Relaxed structures: Pm-3m NdZn(110) on P63mc ZnO(11-20)

3 cells of NdZn(110) on 2 of ZnO(11-20), with [1-10] along [0001]; the film is strained by +2.2% and +0.7% in the plane and −1.5% along its normal. The learned potential PET-MAD placed the film on the substrate, for up to three pairs of terminations. DFT then relaxed up to 6 Å on each side of the interface, with the rest of the substrate held and the rest of the film rigid, and the same atoms of each slab alone.

The interface (15 Nd, 56 O and 71 Zn atoms), relaxed in r2SCAN+rVV10:
142
Lattice="5.2019 0 0 0 11.1961 0 0 0 48" pbc="T T F"
O 3.242 0.98 7.045
O 0.642 4.628 7.047
O 3.242 6.578 7.045
O 0.642 10.227 7.047
Zn 5.065 0.711 7.291
Zn 2.465 4.895 7.293
Zn 5.065 6.309 7.291
Zn 2.465 10.493 7.293
Zn 2.601 1.911 8.616
Zn 0 3.692 8.614
Zn 2.601 7.509 8.616
Zn 0 9.29 8.614
O 0.631 1.843 8.667
O 3.232 3.761 8.665
O 0.631 7.442 8.667
O 3.232 9.359 8.665
O 3.218 0.95 10.263
Zn 5.193 0.916 10.297
O 0.618 4.651 10.264
Zn 2.592 4.683 10.298
O 3.218 6.548 10.263
Zn 5.193 6.514 10.297
O 0.618 10.249 10.264
Zn 2.592 10.281 10.298
O 0.627 1.866 11.886
Zn 2.603 1.866 11.886
Zn 0.002 3.732 11.886
O 3.228 3.732 11.886
O 0.627 7.464 11.886
Zn 2.603 7.464 11.886
Zn 0.002 9.33 11.886
O 3.228 9.33 11.886
Zn 0.002 0.933 13.502
O 3.228 0.933 13.502
O 0.627 4.665 13.502
Zn 2.603 4.665 13.502
Zn 0.002 6.531 13.502
O 3.228 6.531 13.502
O 0.627 10.263 13.502
Zn 2.603 10.263 13.502
O 0.627 1.866 15.118
Zn 2.603 1.866 15.118
Zn 0.002 3.732 15.118
O 3.228 3.732 15.118
O 0.627 7.464 15.118
Zn 2.603 7.464 15.118
Zn 0.002 9.33 15.118
O 3.228 9.33 15.118
Zn 0.002 0.933 16.734
O 3.228 0.933 16.734
O 0.627 4.665 16.734
Zn 2.603 4.665 16.734
Zn 0.002 6.531 16.734
O 3.228 6.531 16.734
O 0.627 10.263 16.734
Zn 2.603 10.263 16.734
O 0.627 1.866 18.35
Zn 2.603 1.866 18.35
Zn 0.002 3.732 18.35
O 3.228 3.732 18.35
O 0.627 7.464 18.35
Zn 2.603 7.464 18.35
Zn 0.002 9.33 18.35
O 3.228 9.33 18.35
Zn 0.002 0.933 19.966
O 3.228 0.933 19.966
O 0.627 4.665 19.966
Zn 2.603 4.665 19.966
Zn 0.002 6.531 19.966
O 3.228 6.531 19.966
O 0.627 10.263 19.966
Zn 2.603 10.263 19.966
O 0.627 1.866 21.582
Zn 2.603 1.866 21.582
Zn 0.002 3.732 21.582
O 3.228 3.732 21.582
O 0.627 7.464 21.582
Zn 2.603 7.464 21.582
Zn 0.002 9.33 21.582
O 3.228 9.33 21.582
O 3.212 0.943 23.215
Zn 5.185 0.932 23.185
O 0.619 4.67 23.217
Zn 2.593 4.692 23.159
Zn 0.021 6.543 23.213
O 3.251 6.542 23.186
O 0.633 10.268 23.191
Zn 2.603 10.276 23.167
O 3.207 3.721 24.748
O 0.583 1.862 24.805
Zn 2.551 1.876 24.823
Zn 5.174 3.729 24.823
O 0.695 7.466 24.844
Zn 2.676 7.474 24.818
Zn 0.046 9.326 24.803
O 3.276 9.345 24.771
Zn 2.551 4.62 26.315
O 3.388 6.441 26.327
Zn 2.698 10.381 26.306
Zn 5.124 0.98 26.42
O 0.672 10.319 26.397
O 3.148 1.048 26.504
O 0.558 4.565 26.52
Zn 0.165 6.469 26.455
O 3.242 9.374 27.89
O 0.417 1.89 28.045
O 2.901 3.709 28.004
Zn 3.256 7.416 28.038
O 1.198 7.109 28.062
Zn 4.863 3.812 28.183
Zn 2.456 1.73 28.293
Nd 0.634 9.261 28.402
Nd 1.942 5.266 29.392
Zn 3.302 9.42 29.934
Nd 0.007 1.664 30.236
Zn 4.126 7.138 30.445
Zn 2.546 0.367 30.595
Zn 4.581 4.567 30.748
Zn 0.642 7.726 32.322
Zn 0.617 3.963 32.845
Nd 3.286 9.626 32.78
Zn 0.803 0.288 32.916
Nd 3.168 2.277 32.957
Nd 3.151 5.941 32.998
Zn 3.208 0.287 35.475
Nd 0.607 2.153 35.475
Zn 3.208 4.019 35.475
Nd 0.607 5.885 35.475
Zn 3.208 7.751 35.475
Nd 0.607 9.617 35.475
Nd 3.206 2.145 38.032
Nd 3.206 5.877 38.032
Nd 3.206 9.609 38.032
Zn 0.608 0.288 38.283
Zn 0.608 4.02 38.283
Zn 0.608 7.752 38.283
Zn 3.207 0.291 40.566
Zn 3.207 4.024 40.566
Zn 3.207 7.755 40.566
Nd 0.607 2.16 40.803
Nd 0.607 5.892 40.803
Nd 0.607 9.624 40.803

The strained slab of Pm-3m NdZn(110) alone (15 Nd and 15 Zn atoms), relaxed in r2SCAN+rVV10:
30
Lattice="5.2019 0 0 0 11.1961 0 0 0 24" pbc="T T F"
Nd 1.488 1.533 6.969
Zn 4.089 3.397 7.032
Nd 1.488 5.267 6.989
Zn 4.089 7.136 7.032
Nd 1.487 9.001 6.969
Zn 4.089 10.864 7.031
Zn 1.487 3.394 9.405
Zn 1.487 7.14 9.405
Zn 1.487 10.864 9.401
Nd 4.089 1.534 9.48
Nd 4.089 5.266 9.483
Nd 4.088 8.998 9.48
Nd 1.488 1.535 11.994
Zn 4.088 3.401 11.994
Nd 1.488 5.268 11.994
Zn 4.088 7.133 11.994
Nd 1.488 8.999 11.994
Zn 4.088 10.866 11.994
Nd 4.087 1.528 14.551
Nd 4.087 5.26 14.551
Nd 4.087 8.992 14.551
Zn 1.489 3.403 14.803
Zn 1.489 7.135 14.803
Zn 1.489 10.867 14.803
Zn 4.088 3.406 17.086
Zn 4.088 7.138 17.086
Zn 4.088 10.87 17.086
Nd 1.488 1.542 17.322
Nd 1.488 5.274 17.322
Nd 1.488 9.007 17.322
